Relaxed structures from a DFT study of Li on Zn's site next to interstitial H in ZnO (P63mc)

They can include metastable forms and reference structures, such as a clean host or a free molecule. Learned potentials proposed many of the starting structures, and made any amorphous part.

A periodic cell (HLiO70Zn69), relaxed in HSE06:
141
Lattice="0 11.2562 -5.221 8.1234 -8.4421 -5.221 -8.1234 -8.4421 -5.221" pbc="T T T"
O -0.002 -9.381 -13.678
O 0.001 -3.754 -13.679
Zn -0.01 -7.5 -13.07
Zn -1.628 -4.686 -13.06
Zn 1.622 -4.688 -13.058
Zn -3.25 -1.876 -13.054
Zn 3.24 -1.865 -13.061
Zn -0.001 -1.881 -13.05
O 0.001 -13.133 -11.071
O -1.632 -10.311 -11.054
O 1.629 -10.322 -11.079
O -3.25 -7.515 -11.057
O 0.006 -7.501 -11.083
O 3.248 -7.507 -11.051
O -1.627 -4.69 -11.076
O 1.625 -4.689 -11.07
O -3.251 -1.881 -11.072
O -0.006 -1.874 -11.066
O 3.246 -1.874 -11.072
O -4.874 0.939 -11.103
O -1.628 0.939 -11.103
O 1.62 0.944 -11.062
O 4.873 0.938 -11.065
Zn -1.625 -12.199 -10.456
Zn 0.008 -9.377 -10.459
Zn -1.621 -6.564 -10.46
Zn -0.007 -3.748 -10.451
Zn -4.86 -0.896 -10.468
Zn -1.641 -0.896 -10.468
Zn -6.454 1.868 -10.467
Zn -0.047 1.868 -10.467
Zn 0.005 -15.01 -10.446
Zn 1.626 -12.199 -10.446
Zn 1.616 -6.56 -10.434
Zn -3.25 -3.749 -10.446
Zn 3.236 -3.741 -10.43
Zn 1.616 -0.933 -10.448
Zn 4.873 -0.938 -10.444
Zn 3.245 1.877 -10.444
Zn 6.501 1.877 -10.444
H -3.248 1.889 -9.263
O -1.623 -12.212 -8.475
O 1.618 -12.188 -8.458
O 0.018 -9.372 -8.478
O 3.252 -9.381 -8.453
O -4.89 -6.556 -8.478
O -1.611 -6.556 -8.478
O 1.627 -6.565 -8.455
O 4.873 -6.566 -8.451
O -6.502 -3.757 -8.465
O -3.25 -3.757 -8.458
O 0.001 -3.757 -8.465
O -4.874 -0.942 -8.465
O -1.627 -0.942 -8.465
O 1.625 -0.938 -8.457
O 4.873 -0.938 -8.458
O -6.5 1.879 -8.465
O -0.001 1.878 -8.465
O 3.255 1.877 -8.456
O 6.491 1.877 -8.456
O -4.878 4.694 -8.461
O -1.623 4.694 -8.461
O 1.622 4.688 -8.458
O 4.873 4.691 -8.463
O -3.25 -9.38 -8.388
O 3.246 -3.745 -8.449
O 6.5 -3.745 -8.449
O -3.25 1.88 -8.303
Zn -4.927 -10.346 -7.852
Zn -1.575 -10.346 -7.852
Zn -3.25 -7.446 -7.85
Zn 1.626 -10.315 -7.824
Zn 4.873 -10.323 -7.827
Zn -0.001 -7.503 -7.832
Zn 3.247 -7.505 -7.828
Zn -4.878 -4.689 -7.83
Zn -1.622 -4.689 -7.83
Zn 1.622 -4.691 -7.832
Zn 4.873 -4.687 -7.835
Zn -6.503 -1.887 -7.846
Zn -3.25 -1.884 -7.838
Zn 0.002 -1.887 -7.846
Zn 3.252 -1.869 -7.821
Zn 6.494 -1.869 -7.821
Zn -4.967 0.883 -7.789
Zn -1.534 0.883 -7.788
Zn 1.632 0.942 -7.849
Zn 4.873 0.933 -7.825
Zn 0.001 3.754 -7.837
Zn 3.251 3.756 -7.839
Zn -3.25 3.865 -7.781
Zn -1.617 6.577 -7.84
Zn 1.624 6.561 -7.829
Li -3.251 -9.382 -6.078
O -6.502 -7.502 -5.85
O -3.251 -7.508 -5.879
O 0.001 -7.502 -5.851
O 1.622 -4.691 -5.85
O 4.873 -4.691 -5.854
O -0.007 -1.879 -5.858
O 1.617 0.941 -5.862
O 3.25 3.752 -5.855
O -1.624 6.568 -5.851
O 3.248 -7.503 -5.845
O 6.498 -7.503 -5.845
O -4.878 -4.697 -5.845
O -1.623 -4.697 -5.845
O -3.251 -1.881 -5.85
O 3.255 -1.869 -5.833
O -1.625 0.934 -5.829
O -3.25 3.758 -5.822
O -0.003 3.753 -5.849
O 1.628 6.568 -5.845
O 0.002 9.386 -5.841
Zn -4.845 -6.6 -5.244
Zn -1.656 -6.6 -5.244
Zn 1.618 -6.568 -5.225
Zn 4.873 -6.565 -5.225
Zn -3.251 -3.765 -5.229
Zn -0.003 -3.757 -5.225
Zn 3.247 -3.757 -5.235
Zn -4.874 -0.953 -5.212
Zn -1.627 -0.953 -5.212
Zn 1.615 -0.935 -5.239
Zn 4.873 -0.938 -5.172
Zn -3.25 1.876 -5.206
Zn 0.006 1.882 -5.213
Zn 3.243 1.878 -5.238
Zn -1.614 4.701 -5.209
Zn 1.63 4.694 -5.23
Zn 0.006 7.509 -5.227
O 3.245 -3.77 -3.254
O 1.604 -0.929 -3.257
O -3.251 -3.754 -3.239
O 0.004 -3.746 -3.237
O -1.63 -0.939 -3.232
O -0.005 1.877 -3.234
Zn -0.004 -1.873 -2.603
Zn -1.625 0.937 -2.607
Zn 1.624 0.939 -2.611
Zn 0.001 3.751 -2.611

A periodic cell (HLiO70Zn69), relaxed in DD-r2SCAN (23.1% exact exchange):
141
Lattice="0 11.1744 -5.1763 8.0644 -8.3808 -5.1763 -8.0644 -8.3808 -5.1763" pbc="T T T"
O -0.002 -9.313 -13.559
O 0 -3.726 -13.56
Zn -0.009 -7.446 -12.959
Zn -1.617 -4.652 -12.948
Zn 1.609 -4.654 -12.946
Zn -3.226 -1.862 -12.942
Zn -0.001 -1.867 -12.938
Zn 3.216 -1.852 -12.949
O 0.001 -13.037 -10.975
O -1.62 -10.236 -10.956
O 1.618 -10.247 -10.983
O -3.226 -7.462 -10.959
O 3.227 -7.453 -10.959
O 0.007 -7.447 -10.987
O -1.615 -4.657 -10.979
O 1.614 -4.655 -10.973
O -3.226 -1.87 -10.975
O -0.006 -1.861 -10.968
O 3.223 -1.86 -10.976
O -4.837 0.932 -11.003
O -1.616 0.932 -11.003
O 1.609 0.938 -10.965
O 4.838 0.931 -10.969
Zn 0.004 -14.9 -10.356
Zn -1.613 -12.11 -10.366
Zn 1.614 -12.111 -10.356
Zn 0.009 -9.309 -10.371
Zn -1.608 -6.518 -10.37
Zn -3.226 -3.724 -10.356
Zn -0.007 -3.721 -10.362
Zn -4.823 -0.892 -10.377
Zn -1.63 -0.892 -10.377
Zn 1.605 -0.926 -10.358
Zn 4.838 -0.931 -10.355
Zn -6.408 1.856 -10.376
Zn -0.045 1.857 -10.376
Zn 3.223 1.863 -10.354
Zn 6.453 1.864 -10.354
Zn 1.607 -6.513 -10.347
Zn 3.214 -3.714 -10.342
H -3.225 1.875 -9.201
O -1.611 -12.123 -8.4
O 1.606 -12.099 -8.384
O 0.019 -9.303 -8.404
O 3.229 -9.313 -8.38
O -4.855 -6.51 -8.404
O -1.598 -6.51 -8.404
O 1.617 -6.518 -8.383
O 4.838 -6.518 -8.378
O -6.454 -3.73 -8.391
O -3.226 -3.733 -8.382
O 0.001 -3.731 -8.391
O 3.224 -3.718 -8.375
O 6.453 -3.718 -8.375
O -4.837 -0.938 -8.391
O -1.616 -0.938 -8.391
O 1.614 -0.932 -8.383
O 4.838 -0.932 -8.384
O -6.452 1.866 -8.391
O 0 1.866 -8.391
O 3.233 1.863 -8.382
O 6.443 1.863 -8.382
O -4.843 4.66 -8.387
O -1.609 4.66 -8.387
O 1.612 4.654 -8.384
O 4.838 4.657 -8.389
O -3.226 -9.312 -8.309
O -3.226 1.867 -8.244
Zn -4.891 -10.271 -7.784
Zn -1.562 -10.271 -7.784
Zn 1.615 -10.239 -7.757
Zn 4.838 -10.248 -7.761
Zn 3.225 -7.451 -7.761
Zn -3.226 -7.392 -7.782
Zn 0 -7.449 -7.765
Zn -4.843 -4.656 -7.762
Zn -1.609 -4.656 -7.762
Zn 1.611 -4.658 -7.766
Zn 4.838 -4.653 -7.77
Zn -6.455 -1.874 -7.78
Zn -3.226 -1.873 -7.771
Zn 0.002 -1.874 -7.779
Zn 3.229 -1.855 -7.754
Zn 6.448 -1.855 -7.753
Zn 1.621 0.935 -7.783
Zn 4.838 0.926 -7.757
Zn 0.003 3.727 -7.77
Zn 3.228 3.728 -7.772
Zn -1.604 6.529 -7.773
Zn 1.613 6.514 -7.761
Zn -4.925 0.878 -7.729
Zn -1.527 0.878 -7.728
Zn -3.226 3.831 -7.721
Li -3.227 -9.314 -6.036
O -3.226 -7.455 -5.824
O -6.456 -7.447 -5.799
O 0.004 -7.447 -5.799
O 3.225 -7.448 -5.793
O 6.451 -7.448 -5.793
O -4.843 -4.664 -5.793
O -1.61 -4.664 -5.793
O 1.611 -4.656 -5.799
O 4.838 -4.657 -5.803
O -3.226 -1.869 -5.798
O -0.006 -1.866 -5.807
O 3.232 -1.855 -5.78
O -1.615 0.928 -5.782
O 1.604 0.933 -5.811
O -3.226 3.729 -5.774
O -0.002 3.726 -5.797
O 3.227 3.724 -5.803
O -1.611 6.521 -5.8
O 1.618 6.52 -5.792
O 0.003 9.318 -5.788
Zn -4.812 -6.553 -5.197
Zn -1.641 -6.553 -5.197
Zn 1.608 -6.52 -5.18
Zn 4.838 -6.517 -5.181
Zn -3.226 -3.739 -5.184
Zn -0.002 -3.73 -5.18
Zn 3.225 -3.729 -5.19
Zn -4.837 -0.945 -5.169
Zn -1.615 -0.945 -5.169
Zn 1.603 -0.929 -5.195
Zn -3.226 1.862 -5.164
Zn 0.005 1.868 -5.171
Zn 3.22 1.863 -5.194
Zn -1.602 4.666 -5.166
Zn 1.619 4.659 -5.186
Zn 0.007 7.454 -5.182
Zn 4.838 -0.932 -5.124
O -3.226 -3.727 -3.209
O 0.006 -3.719 -3.207
O 3.223 -3.742 -3.224
O -1.617 -0.932 -3.203
O 1.593 -0.923 -3.228
O -0.005 1.863 -3.206
Zn -0.004 -1.859 -2.58
Zn -1.613 0.929 -2.585
Zn 1.612 0.932 -2.589
Zn 0.001 3.723 -2.59

A periodic cell (HLiO70Zn69), relaxed in r2SCAN:
141
Lattice="0 11.2083 -5.2113 8.0889 -8.4062 -5.2113 -8.0889 -8.4062 -5.2113" pbc="T T T"
O -0.002 -9.341 -13.654
O 0 -3.738 -13.656
Zn -0.009 -7.468 -13.044
Zn -1.622 -4.667 -13.033
Zn 1.615 -4.668 -13.031
Zn -3.236 -1.868 -13.026
Zn 0 -1.873 -13.022
Zn 3.226 -1.857 -13.034
O 0.001 -13.077 -11.052
O 1.623 -10.278 -11.061
O 0.008 -7.47 -11.065
O -1.62 -4.671 -11.057
O 1.62 -4.669 -11.051
O -3.236 -1.876 -11.052
O 3.233 -1.866 -11.053
O -4.851 0.935 -11.081
O -1.622 0.935 -11.08
O -1.626 -10.266 -11.032
O -3.236 -7.486 -11.034
O 3.237 -7.476 -11.035
O -0.006 -1.867 -11.046
O 1.614 0.94 -11.042
O 4.853 0.934 -11.046
Zn 0.004 -14.946 -10.423
Zn -1.618 -12.147 -10.434
Zn 1.619 -12.147 -10.423
Zn 0.009 -9.337 -10.439
Zn -1.612 -6.538 -10.438
Zn 1.612 -6.533 -10.414
Zn -3.236 -3.736 -10.423
Zn -0.006 -3.733 -10.429
Zn 3.223 -3.725 -10.408
Zn -4.838 -0.893 -10.446
Zn -1.634 -0.893 -10.446
Zn 1.61 -0.929 -10.425
Zn 4.853 -0.934 -10.422
Zn -6.427 1.861 -10.445
Zn -0.046 1.861 -10.445
Zn 3.233 1.869 -10.421
Zn 6.473 1.869 -10.421
H -3.232 1.883 -9.264
O -1.616 -12.161 -8.461
O 0.021 -9.331 -8.464
O -4.871 -6.528 -8.464
O -1.601 -6.528 -8.464
O -6.474 -3.741 -8.451
O 0.002 -3.742 -8.451
O -4.851 -0.941 -8.453
O -1.621 -0.941 -8.452
O -6.472 1.872 -8.453
O 0 1.872 -8.452
O 1.611 -12.136 -8.444
O -3.236 -9.34 -8.362
O 3.24 -9.341 -8.44
O 1.622 -6.538 -8.443
O 4.853 -6.538 -8.437
O -3.236 -3.744 -8.443
O 3.233 -3.728 -8.435
O 6.472 -3.728 -8.435
O 1.619 -0.935 -8.443
O 4.853 -0.935 -8.444
O 3.243 1.869 -8.441
O 6.462 1.869 -8.441
O -4.859 4.675 -8.449
O -1.613 4.675 -8.449
O 1.617 4.668 -8.444
O 4.853 4.671 -8.449
O -3.235 1.873 -8.298
Zn -4.911 -10.305 -7.836
Zn -1.561 -10.304 -7.835
Zn 1.622 -10.27 -7.805
Zn 4.853 -10.279 -7.81
Zn 0.001 -7.471 -7.814
Zn 3.235 -7.474 -7.81
Zn -3.236 -7.408 -7.833
Zn -4.858 -4.669 -7.811
Zn -1.614 -4.669 -7.811
Zn 1.616 -4.671 -7.816
Zn 4.853 -4.667 -7.82
Zn -6.474 -1.879 -7.829
Zn -3.236 -1.878 -7.821
Zn 0.002 -1.879 -7.829
Zn 3.239 -1.86 -7.801
Zn 6.467 -1.86 -7.801
Zn -4.943 0.879 -7.778
Zn -1.528 0.879 -7.776
Zn 1.625 0.938 -7.833
Zn 4.853 0.928 -7.804
Zn 0.002 3.738 -7.819
Zn 3.238 3.74 -7.822
Zn -3.236 3.848 -7.768
Zn -1.61 6.549 -7.823
Zn 1.617 6.533 -7.81
Li -3.237 -9.343 -6.083
O -3.236 -7.479 -5.866
O 1.609 0.936 -5.854
O -6.475 -7.47 -5.841
O 0.003 -7.47 -5.841
O 3.235 -7.471 -5.835
O 6.47 -7.471 -5.835
O -4.858 -4.678 -5.835
O -1.615 -4.679 -5.835
O 1.616 -4.671 -5.841
O 4.853 -4.671 -5.846
O -3.236 -1.874 -5.841
O -0.006 -1.872 -5.85
O 3.243 -1.86 -5.821
O -1.619 0.93 -5.823
O -3.236 3.74 -5.815
O -0.003 3.737 -5.84
O 3.236 3.735 -5.845
O -1.617 6.54 -5.842
O 1.623 6.539 -5.834
O 0.003 9.347 -5.83
Zn -4.825 -6.573 -5.23
Zn -1.648 -6.573 -5.231
Zn 1.612 -6.54 -5.212
Zn 4.853 -6.537 -5.213
Zn -3.236 -3.75 -5.217
Zn -0.003 -3.741 -5.212
Zn 3.235 -3.741 -5.223
Zn -4.852 -0.948 -5.202
Zn -1.62 -0.949 -5.201
Zn 1.608 -0.931 -5.228
Zn -3.236 1.868 -5.195
Zn 0.005 1.873 -5.202
Zn 3.229 1.868 -5.227
Zn -1.607 4.681 -5.197
Zn 1.623 4.673 -5.218
Zn 0.006 7.477 -5.214
Zn 4.853 -0.935 -5.148
O 1.596 -0.924 -3.253
O 3.232 -3.755 -3.25
O -3.236 -3.739 -3.235
O 0.006 -3.73 -3.232
O -1.623 -0.935 -3.228
O -0.005 1.869 -3.231
Zn -0.005 -1.864 -2.594
Zn -1.618 0.932 -2.599
Zn 1.616 0.935 -2.602
Zn 0 3.735 -2.604
